Relaxed structures: Pnma CaSc2O4(100) on C2/m Ga2O3(100)

1 cell of CaSc2O4(100) on 2 of Ga2O3(100), with [010] along [010]; the film is strained by +4.6% and −3.2% in the plane and −0.4% along its normal. The learned potential PET-MAD placed the film on the substrate, for up to three pairs of terminations. DFT then relaxed up to 6 Å on each side of the interface, with the rest of the substrate held and the rest of the film rigid, and the same atoms of each slab alone.

The strained slab of Pnma CaSc2O4(100) alone (8 Ca, 32 O and 16 Sc atoms), relaxed in r2SCAN+rVV10:
56
Lattice="3.0397 0 0 0 11.6139 0 0 0 32" pbc="T T F"
Ca 0.007 3.543 7.034
O 1.526 1.875 7.143
O 1.526 5.235 7.682
O 0.006 10.527 8.236
Sc 0.005 0.923 8.297
Sc 0.006 6.659 8.349
O 1.526 7.882 8.786
O 0.007 3.073 9.248
Sc 1.526 9.979 9.428
O 1.526 0.59 9.739
Sc 1.526 4.255 9.847
O 0.006 5.776 10.135
O 0.006 9.28 10.904
Ca 1.526 7.42 11.279
Ca 0.006 1.412 11.373
O 1.527 3.527 11.729
O 1.525 11.567 12.486
O 0.006 6.375 12.891
Sc 0.006 10.082 12.894
Sc 0.007 4.194 13.007
O 1.526 8.818 13.492
O 0.006 2.19 13.82
Sc 1.525 6.808 14.304
Sc 1.527 0.926 14.417
O 1.527 4.631 14.42
O 0.006 11.053 14.824
O 0.005 7.496 15.607
Ca 1.526 9.538 15.909
Ca 0.008 3.728 16.089
O 1.523 1.688 16.391
O 1.526 5.247 17.175
Sc 0.006 6.732 17.581
O 0.006 10.438 17.58
Sc 0.004 1.004 17.697
O 1.526 7.995 18.181
O 0.006 3.01 18.506
Sc 1.526 10.002 18.993
O 1.524 0.569 19.109
Sc 1.525 4.275 19.104
O 0.006 5.76 19.514
O 0.005 9.335 20.265
Ca 1.527 7.215 20.637
Ca 0.006 1.62 20.73
O 1.526 3.468 21.088
O 1.524 11.579 21.86
Sc 0.006 10.056 22.157
O 0.007 6.394 22.263
Sc 0.007 4.175 22.571
O 1.526 8.876 22.741
O 0.006 2.069 23.202
Sc 1.526 0.849 23.649
Sc 1.526 6.716 23.712
O 1.526 4.711 23.755
O 0.006 11.035 24.32
O 0.007 7.676 24.856
Ca 1.529 9.34 24.973
